Relaxed crystal structures

Tm2Ru (I4/mcm), relaxed in r2SCAN:
{"group": "I4/mcm", "cell": {"a": 6.627, "c": 6.242}, "sites": [["Tm", "8h", 0.1829, 0.6829, 0], ["Ru", "4a", 0, 0, 0.25]]}

Hf2Pd (I4/mcm), relaxed in r2SCAN:
{"group": "I4/mcm", "cell": {"a": 6.609, "c": 5.364}, "sites": [["Hf", "8h", 0.1582, 0.6582, 0], ["Pd", "4a", 0, 0, 0.25]]}
